Relaxed point defects in LaCuSe2 (P21/c)

Each is one defect in a periodic cell, named by the atoms that it adds and removes. Nearby atoms may have rearranged, and its site needn't be the most stable one. Unless it was free, the lattice is the bulk crystal's, which may come from another functional.

One Se vacancy (Cu12La12Se23, charge -1, atomic moments summing to 0.5 μB), relaxed in r2SCAN:
47
Lattice="-6.8524 -7.5961 -0.0137 0.931 -7.5961 -7.181 5.9214 -7.5961 7.1947" pbc="T T T"
La -4.142 -14.661 -5.791
Se 0.061 -8.457 -5.576
La -1.48 -10.983 -5.078
Cu -0.019 -13.921 -3.939
Cu 0.074 -6.398 -3.927
Se -3.588 -16.864 -3.624
Se -2.455 -13.419 -3.647
Se -3.589 -9.385 -3.616
Cu 0.9 -8.803 -3.252
Se -0.367 -18.008 -2.143
La -4.457 -11.779 -2.058
La 2.427 -11.756 -2.144
Se -0.354 -10.52 -1.998
Se -0.349 -2.959 -2.011
Se 0.815 -14.283 -1.653
Se 0.818 -6.731 -1.58
La -1.928 -15.584 -1.491
La -1.96 -7.993 -1.451
Cu -0.412 -12.571 -0.365
Cu -0.423 -4.979 -0.353
Cu -0.339 -20.259 -0.038
Se 2.78 -17.243 -0.013
Se 4.078 -13.158 0.004
Se -2.773 -13.122 0.011
Se 2.858 -9.709 0.018
Se -4.09 -9.619 0.039
Se -2.813 -5.501 -0.016
Cu 0.473 -10.216 0.325
Cu 0.38 -2.565 0.333
Cu 0.473 -18.08 0.461
La 1.952 -7.222 1.443
La 1.933 -14.81 1.462
Se -0.795 -8.448 1.521
Se -0.747 -16.182 1.592
Se 0.359 -12.28 1.968
Se 0.355 -4.661 1.971
La 4.591 -11.109 2.127
La -2.368 -10.946 2.149
Cu -0.92 -14.012 3.203
Se 3.557 -13.502 3.61
Se 2.383 -9.353 3.56
Se 3.555 -5.853 3.578
Cu -0.024 -8.747 3.822
Cu -0.033 -16.352 3.958
La 1.366 -11.766 5.084
Se -0.154 -14.32 5.55
La 3.97 -8.005 5.695

One La vacancy (Cu12La11Se24, charge -2, atomic moments summing to 0.8 μB), loosely relaxed in r2SCAN:
47
Lattice="-6.8524 -7.5961 -0.0137 0.931 -7.5961 -7.181 5.9214 -7.5961 7.1947" pbc="T T T"
Se 0.036 -8.484 -5.55
La -1.505 -11.041 -5.06
Cu 0.064 -6.454 -4.018
Cu 0.005 -13.923 -3.92
Se -3.566 -16.967 -3.614
Se -2.368 -13.487 -3.639
Se -3.555 -9.306 -3.593
Cu 0.919 -8.861 -3.288
La -4.385 -11.813 -2.159
La 2.395 -11.749 -2.147
Se -0.344 -18.092 -1.975
Se -0.322 -2.916 -1.995
Se -0.382 -10.498 -1.94
La -2 -15.565 -1.553
Se 0.828 -14.328 -1.614
Se 0.807 -6.737 -1.643
La -2.07 -7.946 -1.325
Cu -0.402 -20.214 -0.36
Cu -0.412 -12.569 -0.38
Cu -0.406 -4.949 -0.405
Se 2.764 -17.26 0.008
Se -2.783 -13.168 0.003
Se 4.052 -13.104 -0.009
Se -4.05 -9.718 -0.018
Se 2.799 -9.69 0.03
Se -2.74 -5.436 -0.015
Cu 0.428 -2.472 0.336
Cu 0.386 -17.88 0.412
Cu 0.414 -10.212 0.382
La 1.93 -7.209 1.449
La 1.939 -14.806 1.463
Se -0.826 -16.057 1.615
Se -0.816 -8.472 1.636
Se 0.372 -19.888 1.929
Se 0.368 -4.668 1.947
Se 0.346 -12.255 1.965
La -2.478 -10.98 2.112
La 4.495 -11.029 2.172
Cu -0.908 -13.955 3.258
Se 3.566 -13.491 3.586
Se 2.384 -9.309 3.636
Se 3.538 -5.884 3.607
Cu -0.025 -8.78 3.942
Cu -0.016 -16.363 3.952
La 1.504 -11.798 5.085
Se -0.081 -14.311 5.503
La 4.044 -7.991 5.791

One interstitial Se atom (Cu12La12Se25, charge -1, atomic moments summing to 0.7 μB), relaxed in r2SCAN:
49
Lattice="-6.8524 -7.5961 -0.0137 0.931 -7.5961 -7.181 5.9214 -7.5961 7.1947" pbc="T T T"
La -4.074 -14.807 -5.578
Se 0.017 -8.442 -5.453
La -1.427 -11.058 -4.917
Cu 0.025 -6.385 -3.857
Se -3.566 -16.94 -3.469
Se 0.746 -14.271 -3.405
Se -2.63 -13.39 -3.442
Se -3.569 -9.418 -3.44
Cu 0.905 -8.877 -3.174
La 2.332 -11.959 -2.067
La -4.544 -11.788 -1.959
Se -0.383 -10.64 -2.042
Se -0.421 -2.906 -1.923
Se -0.401 -18.103 -1.843
Se 0.828 -6.789 -1.571
La -1.818 -15.454 -1.434
La -1.918 -8.076 -1.38
Se 0.793 -14.181 -0.7
Cu -0.438 -5.005 -0.453
Cu -0.43 -20.19 -0.196
Cu -0.529 -12.408 0.035
Cu 0.632 -10.066 0.018
Se -2.847 -13.092 0.139
Se 4.059 -13.123 0.126
Se 2.944 -9.652 0.056
Se -4.062 -9.597 0.106
Se 2.801 -17.293 0.173
Se -2.822 -5.584 0.151
Cu 0.382 -2.456 0.345
Cu 0.416 -17.762 0.469
Se -0.769 -8.771 1.379
La 1.946 -7.264 1.614
Cu -1.093 -6.383 1.592
Se 0.537 -4.428 1.709
Se -0.833 -16.072 1.782
La 2.014 -14.822 1.801
Se 0.334 -19.823 2.102
La 4.456 -11.009 2.248
Se 0.319 -12.257 2.32
La -2.48 -11.039 2.276
Cu -0.886 -14.028 3.449
Se 2.395 -9.406 3.717
Se 3.595 -13.417 3.82
Se 3.585 -5.926 3.751
Cu -0.036 -16.463 4.026
Cu 0.016 -9.039 3.993
La 1.407 -11.781 5.185
Se -0.123 -14.337 5.762
La 3.958 -8.003 5.891

One interstitial La atom (Cu12La13Se24, charge +2, atomic moments summing to 0.5 μB), loosely relaxed in r2SCAN:
49
Lattice="-6.8524 -7.5961 -0.0137 0.931 -7.5961 -7.181 5.9214 -7.5961 7.1947" pbc="T T T"
La -3.948 -14.853 -5.697
Se 0.063 -8.471 -5.583
La -1.465 -11.053 -5.054
Se -5.425 -12.294 -5.043
Cu 0.1 -13.903 -3.938
Cu 0.122 -6.442 -3.898
Se -3.597 -16.98 -3.587
Se -2.319 -13.505 -3.553
Se -3.562 -9.377 -3.615
Cu 0.887 -8.852 -3.314
Se -0.157 -18.011 -2.24
La -4.425 -11.834 -2.088
La 2.254 -11.724 -2.004
Se -0.373 -3.073 -1.99
Se -0.386 -10.414 -1.88
Cu -0.898 -12.724 -1.692
Se 0.895 -14.395 -1.637
Se 0.841 -6.767 -1.587
La -1.879 -15.705 -1.493
La -1.974 -7.95 -1.479
Cu -0.44 -5.03 -0.342
Se 2.95 -17.386 -0.115
Se 4.226 -13.077 -0.08
Se -4.114 -9.656 -0.054
Se 2.883 -9.606 0.014
Se -2.824 -5.553 -0.028
Cu -0.196 -20.563 0.06
Cu 0.701 -18.207 0.091
Se -2.622 -13.176 0.092
Cu 0.353 -2.575 0.307
Cu 0.508 -10.145 0.437
Se -0.417 -16.499 1.254
La 2.324 -14.923 1.338
La 1.776 -7.154 1.293
Se -0.86 -8.421 1.543
Se 0.718 -12.147 1.834
Se 0.347 -4.606 1.958
La 4.509 -11.016 2.128
La -2.433 -10.816 2.089
La -1.149 -14.182 2.553
Se 3.695 -13.509 3.532
Se 2.487 -9.225 3.473
Se 3.202 -5.746 3.607
Cu 0.134 -8.599 3.804
Cu -0.03 -16.643 3.879
La 1.612 -11.791 4.882
Cu -2.003 -12.559 5.097
Se -0.099 -14.276 5.457
La 4.08 -8.131 5.702

Se in place of one La atom (Cu12La11Se25, charge +1), relaxed in r2SCAN:
48
Lattice="-6.8524 -7.5961 -0.0137 0.931 -7.5961 -7.181 5.9214 -7.5961 7.1947" pbc="T T T"
Se -0.057 -8.428 -5.537
Se -3.093 -15.084 -5.374
La -1.523 -10.974 -5.079
Cu 0.027 -6.409 -4.07
Cu 0.089 -13.96 -3.949
Se -3.644 -16.739 -3.587
Se -2.329 -13.542 -3.618
Se -3.612 -9.329 -3.567
Cu 0.794 -8.811 -3.275
La 2.381 -11.787 -2.223
La -4.538 -11.771 -2.15
Se -0.373 -18.129 -1.972
Se -0.391 -10.526 -1.963
Se -0.404 -2.923 -1.929
Se 0.745 -6.717 -1.664
Se 0.879 -14.329 -1.647
La -1.862 -15.603 -1.39
La -2.062 -7.98 -1.364
Cu -0.41 -20.192 -0.365
Cu -0.395 -12.571 -0.428
Cu -0.505 -4.995 -0.378
Se -2.764 -13.086 -0.091
Se 2.84 -9.669 -0.069
Se 2.732 -17.26 -0.016
Se 4.038 -13.086 -0.027
Se -4.183 -9.701 0.035
Se -2.856 -5.519 0.044
Cu 0.375 -17.876 0.425
Cu 0.523 -10.281 0.352
Cu 0.306 -2.491 0.4
La 1.977 -7.188 1.398
La 1.98 -14.808 1.478
Se -0.822 -16.066 1.645
Se -0.677 -8.514 1.592
Se 0.374 -19.872 1.926
Se 0.357 -12.276 1.932
Se 0.348 -4.649 1.925
La 4.435 -11.025 2.137
La -2.399 -10.946 2.089
Cu -0.91 -13.983 3.218
Se 3.557 -5.833 3.54
Se 3.561 -13.46 3.621
Se 2.366 -9.313 3.572
Cu -0.021 -8.793 3.947
Cu -0.058 -16.348 4.014
La 1.467 -11.79 5.05
Se -0.134 -14.315 5.482
La 3.959 -7.965 5.737

Se in place of one La atom (Cu12La11Se25, charge -1), loosely relaxed in r2SCAN:
48
Lattice="-6.8524 -7.5961 -0.0137 0.931 -7.5961 -7.181 5.9214 -7.5961 7.1947" pbc="T T T"
Se -0.037 -8.467 -5.582
Se -3.064 -15.136 -5.361
La -1.51 -10.962 -5.078
Cu 0.041 -6.436 -4.002
Cu 0.083 -13.937 -3.928
Se -3.654 -16.742 -3.575
Se -2.332 -13.552 -3.622
Se -3.59 -9.319 -3.579
Cu 0.801 -8.862 -3.321
La -4.575 -11.779 -2.2
La 2.367 -11.799 -2.223
Se -0.37 -18.115 -2.039
Se -0.42 -10.544 -2.007
Se -0.423 -2.928 -1.994
Se 0.874 -14.321 -1.636
Se 0.756 -6.728 -1.62
La -1.839 -15.609 -1.378
La -2.045 -7.972 -1.361
Cu -0.401 -12.588 -0.401
Cu -0.402 -20.296 -0.265
Cu -0.482 -5.014 -0.339
Se -2.789 -13.077 -0.104
Se 2.85 -9.698 -0.068
Se 2.73 -17.264 -0.024
Se 4.029 -13.092 -0.023
Se -4.165 -9.729 0.017
Se -2.848 -5.493 0.032
Cu 0.504 -10.27 0.295
Cu 0.293 -2.546 0.342
Cu 0.373 -17.897 0.379
La 1.977 -7.201 1.389
La 1.946 -14.807 1.465
Se -0.672 -8.527 1.53
Se -0.832 -16.059 1.599
Se 0.355 -12.262 1.945
Se 0.361 -19.847 2.008
Se 0.37 -4.661 1.964
La -2.389 -10.943 2.084
La 4.492 -11.031 2.167
Cu -0.908 -13.941 3.267
Se 3.549 -5.827 3.54
Se 3.547 -13.476 3.613
Se 2.383 -9.302 3.575
Cu -0.024 -8.806 3.882
Cu -0.046 -16.364 3.955
La 1.448 -11.789 5.036
Se -0.103 -14.316 5.507
La 4.002 -7.964 5.751

Se in place of one La atom (Cu12La11Se25, charge -3), loosely relaxed in r2SCAN:
48
Lattice="-6.8524 -7.5961 -0.0137 0.931 -7.5961 -7.181 5.9214 -7.5961 7.1947" pbc="T T T"
Se -0.003 -8.488 -5.567
La -1.513 -10.994 -5
Cu 0.047 -6.447 -3.99
Cu -0.005 -13.93 -3.879
Se -2.374 -13.497 -3.64
Se -3.547 -17.015 -3.542
Se -3.581 -9.278 -3.511
Cu 0.951 -8.884 -3.354
La -4.49 -11.882 -2.326
La 2.344 -11.756 -2.104
Se -0.35 -18.057 -1.963
Se -0.348 -2.911 -2.029
Se -0.386 -10.459 -1.947
Se 0.795 -14.318 -1.569
Se 0.828 -6.759 -1.627
La -1.998 -15.547 -1.518
La -2.05 -7.931 -1.237
Cu -0.471 -12.515 -0.412
Cu -0.423 -20.206 -0.341
Cu -0.283 -5.013 -0.314
Se -2.652 -5.219 -0.101
Se 2.737 -17.22 0.018
Se -2.825 -13.089 -0.009
Se 4.036 -13.101 0.027
Se -4.144 -10.063 0.117
Se 2.824 -9.677 0.055
Cu 0.274 -2.581 0.344
Cu 0.396 -17.852 0.419
Cu 0.454 -10.23 0.378
Se -4.143 -7.751 0.61
La 1.927 -14.811 1.501
La 1.932 -7.186 1.455
Se -0.854 -16.046 1.604
Se -0.731 -8.507 1.649
Se 0.361 -19.877 1.946
Se 0.36 -12.267 1.948
Se 0.341 -4.683 2.057
La 4.512 -11.02 2.2
La -2.354 -10.985 2.277
Cu -0.997 -13.979 3.153
Se 3.556 -13.468 3.62
Se 2.395 -9.289 3.645
Se 3.481 -5.861 3.609
Cu -0.039 -16.375 3.954
Cu -0.007 -8.729 3.978
La 1.451 -11.755 5.039
Se -0.196 -14.217 5.37
La 4.04 -7.975 5.797

Se in place of one La atom (Cu12La11Se25, charge -5), relaxed in r2SCAN:
48
Lattice="-6.8524 -7.5961 -0.0137 0.931 -7.5961 -7.181 5.9214 -7.5961 7.1947" pbc="T T T"
Se -0.106 -8.464 -5.354
La -1.639 -11.144 -5.028
Cu 0.013 -6.492 -3.891
Cu -0.136 -14.092 -3.797
Se -3.623 -17.101 -3.552
Se -3.518 -9.318 -3.605
Se -2.482 -13.585 -3.493
Cu 0.882 -8.986 -3.22
La -4.601 -11.896 -2.218
La 2.299 -11.882 -2.096
Se -0.375 -18.234 -2.016
Se -0.464 -10.606 -1.919
La -1.997 -15.681 -1.48
Se 0.746 -14.401 -1.536
Se 0.704 -6.823 -1.501
La -2.162 -8.104 -1.309
Se -1.558 -3.403 -0.489
Cu -0.414 -20.31 -0.321
Cu -0.545 -12.659 -0.325
Cu -0.725 -5.572 -0.052
Se -2.936 -13.23 0.003
Se 4.045 -13.241 -0.04
Se -4.248 -9.88 -0.041
Se 2.705 -9.751 0.026
Se 2.499 -17.227 0.115
Se -3.155 -6.048 0.334
Cu 0.191 -17.9 0.401
Cu 0.335 -10.287 0.381
Cu 0.407 -2.552 0.806
Se -0.945 -16.002 1.388
La 1.903 -14.766 1.456
La 1.877 -7.311 1.522
Se -0.884 -8.595 1.679
Se 0.35 -19.979 1.933
Se 0.293 -12.261 1.958
La -2.562 -11.084 2.111
La 4.465 -11.081 2.097
Se 0.279 -4.868 2.191
Cu -0.963 -13.74 3.386
Cu 0.168 -15.955 3.587
Se 3.488 -5.955 3.634
Se 3.515 -13.455 3.682
Se 2.352 -9.404 3.698
Cu -0.047 -8.955 3.938
Se 5.882 -10.199 4.404
La 1.643 -11.85 5.386
Se -0.06 -14.336 5.513
La 4.177 -8.244 5.854

Se in place of one La atom (Cu12La11Se25, charge -2, atomic moments summing to 0.7 μB), loosely relaxed in r2SCAN:
48
Lattice="-6.8524 -7.5961 -0.0137 0.931 -7.5961 -7.181 5.9214 -7.5961 7.1947" pbc="T T T"
Se -0.018 -8.489 -5.555
La -1.516 -10.999 -5.003
Cu 0.048 -6.444 -3.989
Cu -0.017 -13.92 -3.87
Se -2.392 -13.536 -3.684
Se -3.545 -17.004 -3.563
Se -3.574 -9.276 -3.512
Cu 0.948 -8.897 -3.356
La -4.5 -11.891 -2.355
La 2.351 -11.762 -2.114
Se -0.353 -18.076 -1.955
Se -0.338 -2.905 -2.025
Se -0.392 -10.468 -1.95
Se 0.791 -14.315 -1.576
Se 0.824 -6.762 -1.627
La -2.002 -15.547 -1.509
La -2.035 -7.908 -1.266
Cu -0.469 -12.513 -0.4
Cu -0.407 -20.198 -0.344
Cu -0.27 -5.017 -0.307
Se -2.631 -5.213 -0.11
Se 2.737 -17.222 0.02
Se -2.837 -13.056 -0.035
Se 4.053 -13.099 0.004
Se 2.802 -9.679 0.042
Se -4.169 -10.029 0.106
Cu 0.397 -17.841 0.428
Cu 0.42 -10.197 0.37
Cu 0.242 -2.598 0.364
Se -4.276 -7.734 0.586
La 1.949 -14.802 1.495
La 1.938 -7.183 1.455
Se -0.845 -16.038 1.614
Se -0.79 -8.489 1.643
Se 0.369 -19.881 1.943
Se 0.377 -12.263 1.964
Se 0.355 -4.688 2.062
La 4.51 -11.018 2.188
La -2.352 -11.007 2.277
Cu -0.919 -14.013 3.187
Se 3.565 -13.461 3.621
Se 2.375 -9.279 3.637
Se 3.561 -5.893 3.637
Cu -0.03 -16.363 3.959
Cu -0.032 -8.735 3.968
La 1.477 -11.73 5.045
Se -0.127 -14.258 5.462
La 4.025 -8.004 5.819

La in place of one Se atom (Cu12La13Se23, charge +1, atomic moments summing to 1 μB), loosely relaxed in r2SCAN:
48
Lattice="-6.8524 -7.5961 -0.0137 0.931 -7.5961 -7.181 5.9214 -7.5961 7.1947" pbc="T T T"
La -3.915 -14.807 -5.695
Se 0.221 -8.42 -5.588
La -1.299 -10.958 -5.034
Cu 0.032 -13.943 -3.923
Se -3.645 -9.464 -3.721
Se -3.524 -16.898 -3.57
Se -2.376 -13.38 -3.596
Cu 0.151 -5.43 -3.637
Cu 0.94 -8.786 -3.214
La 2.39 -11.76 -2.145
La -4.36 -11.79 -1.982
Se -0.385 -10.489 -2.011
Se -0.326 -3.029 -2.036
Se -0.262 -18.015 -1.843
Se 0.804 -14.285 -1.588
Se 0.836 -6.712 -1.61
La -1.939 -7.953 -1.472
La -1.955 -15.535 -1.443
Cu -0.655 -20.301 -1.251
Cu -0.398 -12.533 -0.346
Cu -0.402 -5.001 -0.307
Se 2.722 -9.614 -0.055
Se 2.991 -17.221 -0.043
Se 4.061 -13.131 0.01
Se -4.012 -9.64 0.019
Se -2.802 -5.471 0
Se -2.725 -13.117 0.101
Cu 0.368 -10.145 0.333
Cu 0.427 -2.524 0.261
La 0.681 -18.476 1.194
Cu 6.162 -13.455 1.231
La 1.87 -14.776 1.404
La 1.974 -7.186 1.494
Se -0.832 -8.407 1.626
Se -0.992 -16.032 1.682
Se 0.446 -12.17 1.97
Se 0.444 -4.65 1.99
La 4.08 -10.988 2.189
La -2.347 -10.948 2.199
Cu -0.833 -13.966 3.162
Se 3.543 -13.564 3.586
Se 2.302 -9.185 3.67
Se 3.644 -5.808 3.676
Cu -0.041 -16.419 3.927
Cu -0.056 -8.737 3.933
La 1.532 -11.796 4.96
Se 0.059 -14.418 5.434
La 4.11 -8.047 5.74

La in place of one Se atom (Cu12La13Se23, charge +3), loosely relaxed in r2SCAN:
48
Lattice="-6.8524 -7.5961 -0.0137 0.931 -7.5961 -7.181 5.9214 -7.5961 7.1947" pbc="T T T"
La -4.097 -14.851 -5.757
Se 0.026 -8.485 -5.573
La -1.524 -10.855 -4.702
Cu -0.064 -14.16 -3.865
Cu -0.062 -6.323 -3.888
Se -2.4 -13.524 -3.732
Se -3.656 -17 -3.629
Se -3.661 -9.262 -3.596
Cu 0.83 -8.833 -3.256
La -4.523 -11.843 -2.34
La 2.383 -11.85 -2.075
Se -0.541 -18.138 -1.936
Se -0.413 -10.684 -1.909
Se 0.898 -6.93 -1.718
La -2.105 -15.594 -1.475
Se 0.732 -14.394 -1.549
La -1.912 -8.266 -1.477
La -1.011 -5.065 -0.538
Cu -0.529 -20.264 -0.309
Cu -0.542 -12.642 -0.313
Se -2.964 -13.113 0.013
Se -4.083 -9.711 -0.018
Se 2.71 -9.731 0.031
Se 2.896 -17.643 0.059
Se 3.971 -13.185 0.111
Cu 0.359 -2.268 0.089
Cu 0.427 -17.875 0.324
Cu 0.349 -10.225 0.41
Cu 1.833 -4.285 0.577
La 1.858 -14.876 1.431
Se -0.865 -16.121 1.526
Se -0.916 -8.414 1.543
La 1.926 -7.329 1.549
Se 0.281 -19.901 1.976
Se 0.329 -12.326 1.969
La -2.381 -10.992 2.242
La 4.36 -11.015 2.185
Se 0.189 -4.756 2.186
Cu -0.997 -13.961 3.236
Se 2.213 -9.374 3.647
Se 3.509 -5.897 3.634
Cu -0.085 -16.229 3.838
Se 3.534 -13.438 3.921
Cu -0.156 -8.846 4.005
La 1.162 -11.819 4.926
Se 5.576 -10.36 5.026
Se -0.19 -14.356 5.61
La 3.841 -8.006 5.75

La in place of one Se atom (Cu12La13Se23, charge +5), loosely relaxed in r2SCAN:
48
Lattice="-6.8524 -7.5961 -0.0137 0.931 -7.5961 -7.181 5.9214 -7.5961 7.1947" pbc="T T T"
La -3.839 -15.074 -5.617
Se 0.177 -8.499 -5.496
La -1.327 -11.076 -4.829
Cu -0.108 -14.041 -3.932
Se -3.794 -9.588 -3.739
Cu -0.148 -6.904 -3.739
Se -3.534 -17.041 -3.456
Se -2.516 -13.468 -3.523
Cu 0.946 -9.108 -3.198
Se -0.447 -3.054 -1.988
La -4.45 -11.895 -1.875
La 2.487 -11.796 -1.888
Se -0.422 -10.614 -1.878
Se -0.254 -18.026 -1.834
Cu -0.732 -20.339 -1.65
Se 0.713 -14.18 -1.564
Se 0.731 -6.739 -1.543
Cu 1.597 -16.326 -1.432
La -2.017 -15.561 -1.375
La -2.045 -8.075 -1.419
Cu -0.447 -12.556 -0.179
Cu -0.509 -5.077 -0.24
Se -4.101 -9.775 0.043
Se 3.003 -17.375 0.096
Se 2.657 -9.604 0.105
Se -2.906 -5.564 0.114
Se -2.788 -13.21 0.17
Se 4.584 -12.92 0.271
Cu 0.292 -10.1 0.417
Cu 0.386 -2.731 0.388
La 0.571 -18.515 1.071
La 1.93 -14.736 1.492
La 1.823 -7.175 1.523
Se -1.049 -8.39 1.582
Se -0.928 -16.111 1.653
Se 0.4 -12.239 2.076
Se 0.373 -4.677 2.059
La -2.465 -11.085 2.2
La 4.001 -10.856 2.363
Cu -0.862 -14.012 3.282
Cu -0.137 -9.243 3.509
Se 3.564 -13.58 3.603
Se 2.232 -9.158 3.803
Se 3.59 -5.905 3.781
Cu -0.161 -16.495 3.977
La 1.562 -11.953 5.022
Se 0.065 -14.492 5.537
La 4.156 -8.037 5.919

La in place of one Se atom (Cu12La13Se23, charge -1), loosely relaxed in r2SCAN:
48
Lattice="-6.8524 -7.5961 -0.0137 0.931 -7.5961 -7.181 5.9214 -7.5961 7.1947" pbc="T T T"
La -3.935 -14.837 -5.761
Se 0.201 -8.481 -5.682
La -1.241 -10.93 -5.052
Cu 0.515 -6.088 -4.148
Cu -0.011 -13.899 -3.943
Se -3.605 -16.946 -3.661
Se -2.482 -13.321 -3.664
Se -3.473 -9.301 -3.477
Cu 0.916 -8.686 -3.272
Se -0.403 -17.966 -2.393
La 2.395 -11.826 -2.17
Se -0.246 -3.019 -2.166
Se -0.357 -10.5 -2.041
La -4.34 -11.844 -1.862
La -1.991 -15.565 -1.609
Se 0.759 -14.312 -1.629
Se 0.855 -6.708 -1.626
La -1.865 -7.915 -1.404
Cu -0.407 -12.565 -0.377
Cu -0.407 -4.925 -0.405
Cu -0.603 -18.396 -0.139
Se 2.787 -9.699 -0.067
Se 2.836 -17.296 0.037
Se 3.868 -13.307 0
Se -4.02 -9.654 0.014
Se -2.798 -5.44 0.008
Se -2.699 -13.271 0.1
Cu 0.429 -2.573 0.194
Cu 0.408 -10.236 0.298
Cu -0.607 -20.693 0.606
La 1.832 -14.844 1.531
Se -0.829 -8.475 1.502
La 1.947 -7.272 1.468
Se -0.803 -16.376 1.655
La 1.096 -18.792 2.006
Se 0.364 -12.293 1.995
Se 0.445 -4.716 1.952
La 4.179 -11.198 2.116
La -2.399 -11.043 2.093
Cu -0.875 -14.011 3.302
Se 2.305 -9.336 3.595
Se 3.575 -5.905 3.622
Se 3.438 -13.507 3.685
Cu -0.025 -8.619 3.818
Cu 0.052 -16.245 4.107
La 1.319 -11.78 5.093
Se -0.221 -14.269 5.7
La 3.975 -8.094 5.717

La in place of one Se atom (Cu12La13Se23, charge -3), loosely relaxed in r2SCAN:
48
Lattice="-6.8524 -7.5961 -0.0137 0.931 -7.5961 -7.181 5.9214 -7.5961 7.1947" pbc="T T T"
La -3.848 -14.778 -5.885
Se 0.151 -8.379 -5.606
La -1.456 -10.94 -5.109
Cu 0.061 -6.421 -3.859
Se -3.64 -9.401 -3.685
Se -3.486 -16.826 -3.628
Cu 0.608 -14.075 -3.536
Se -2.447 -13.363 -3.512
Cu 0.993 -8.901 -3.365
La -4.569 -11.858 -2.161
Se -0.261 -10.604 -2.235
La 2.544 -11.732 -2.148
Se -0.334 -18.138 -1.999
La -1.707 -15.509 -1.557
La -1.983 -8.245 -1.616
Se 0.554 -6.594 -1.445
Se 0.908 -14.037 -1.177
Cu -1.443 -4.331 -0.762
Cu -0.393 -20.131 -0.322
Se -4.183 -9.773 -0.073
Se 2.731 -17.161 0.042
Se -2.893 -13.193 -0.016
Cu -0.553 -12.632 0.023
Cu 0.681 -10.358 -0.024
Se 2.951 -9.632 -0.05
Se 4.106 -13.106 0.054
Cu 0.37 -17.757 0.356
Cu 0.278 -2.74 0.351
Se -0.791 -8.971 1.125
La -1.875 -6.269 1.243
La 1.799 -7.313 1.506
Se -0.851 -16.029 1.568
La 1.909 -14.7 1.556
Se 0.344 -19.882 2.009
La -2.558 -11.1 2.071
Se 0.572 -4.624 2.076
Se 0.32 -12.224 2.211
La 4.468 -10.996 2.178
Cu -0.9 -13.937 3.347
Se 2.308 -9.401 3.628
Se 3.557 -5.997 3.615
Se 3.552 -13.429 3.731
Cu -0.131 -8.854 3.691
Cu 0.023 -16.239 3.838
Se 5.62 -10.333 5.022
La 1.548 -11.789 5.276
Se -0.094 -14.318 5.63
La 3.958 -7.995 5.784

La in place of one Se atom (Cu12La13Se23, charge +2, atomic moments summing to 0.5 μB), loosely relaxed in r2SCAN:
48
Lattice="-6.8524 -7.5961 -0.0137 0.931 -7.5961 -7.181 5.9214 -7.5961 7.1947" pbc="T T T"
La -3.88 -14.862 -5.677
Se 0.257 -8.484 -5.578
La -1.335 -10.99 -5.045
Cu 0.044 -13.935 -3.927
Se -3.675 -9.476 -3.763
Se -3.488 -16.927 -3.57
Se -2.363 -13.406 -3.599
Cu 0.074 -5.173 -3.364
Cu 0.979 -8.869 -3.201
La 2.405 -11.774 -2.14
La -4.289 -11.788 -1.975
Se -0.39 -10.512 -2.004
Se -0.29 -3.017 -2.046
Se -0.222 -17.979 -1.853
Se 0.835 -14.286 -1.588
Se 0.866 -6.724 -1.597
La -1.916 -7.959 -1.49
La -1.942 -15.521 -1.441
Cu -0.365 -12.533 -0.356
Cu -0.407 -5.037 -0.309
Se 2.719 -9.597 -0.079
Se 2.948 -17.244 -0.034
Se 4.261 -13.053 0.009
Se -3.988 -9.644 0.013
Se -2.815 -5.492 -0.018
Se -2.689 -13.122 0.105
Cu 0.373 -10.139 0.334
Cu 0.474 -2.605 0.277
La 0.559 -18.539 1.128
La 1.91 -14.767 1.37
La 1.93 -7.172 1.447
Se -0.85 -8.397 1.608
Se -0.943 -16.03 1.685
Cu 5.904 -13.628 1.681
Se 0.484 -12.167 1.96
Se 0.435 -4.632 1.99
La -2.321 -10.963 2.185
La 4.037 -10.923 2.188
Cu -0.811 -13.96 3.161
Se 3.574 -13.555 3.554
Se 3.607 -5.841 3.623
Se 2.291 -9.15 3.68
Cu -0.068 -8.724 3.894
Cu -0.029 -16.35 3.973
La 1.546 -11.784 4.95
Cu -1.769 -12.653 5.406
Se 0.007 -14.35 5.52
La 4.097 -8.051 5.772

La in place of one Se atom (Cu12La13Se23, charge +4, atomic moments summing to 0.4 μB), relaxed in r2SCAN:
48
Lattice="-6.8524 -7.5961 -0.0137 0.931 -7.5961 -7.181 5.9214 -7.5961 7.1947" pbc="T T T"
La -3.916 -15.002 -5.601
Se 0.131 -8.458 -5.46
La -1.297 -11.06 -4.822
Cu -0.061 -14.021 -3.957
Cu 0.077 -6.538 -3.832
Se -3.767 -9.565 -3.72
Se -3.572 -17.009 -3.464
Se -2.454 -13.477 -3.521
Cu 0.896 -8.92 -3.122
La -4.499 -11.912 -1.954
La 2.44 -11.8 -1.942
Se -0.415 -10.598 -1.874
Se -0.446 -3.053 -1.944
Se -0.263 -18.056 -1.812
Cu -0.79 -20.349 -1.623
Se 0.717 -14.206 -1.56
Cu 1.592 -16.362 -1.462
Se 0.737 -6.788 -1.509
La -2.013 -15.579 -1.384
La -2.029 -8.079 -1.424
Cu -0.453 -12.558 -0.183
Cu -0.493 -5.084 -0.206
Se -4.132 -9.75 0.021
Se 2.998 -17.391 0.091
Se -2.81 -13.203 0.132
Se 2.694 -9.657 0.124
Se -2.892 -5.575 0.12
Se 4.382 -12.994 0.197
Cu 0.311 -10.11 0.418
Cu 0.345 -2.652 0.393
La 0.614 -18.548 1.149
La 1.952 -14.734 1.465
La 1.842 -7.211 1.52
Se -1.021 -8.414 1.61
Se -0.908 -16.124 1.679
Se 0.361 -12.255 2.091
Se 0.414 -4.673 2.055
La -2.526 -11.076 2.167
La 4.098 -10.926 2.378
Cu -0.876 -14.041 3.275
Cu -0.103 -9.4 3.477
Se 3.604 -13.6 3.617
Se 2.259 -9.228 3.774
Se 3.579 -5.919 3.756
Cu -0.149 -16.503 4.01
La 1.559 -11.98 5.034
Se 0.019 -14.483 5.568
La 4.119 -8.054 5.92
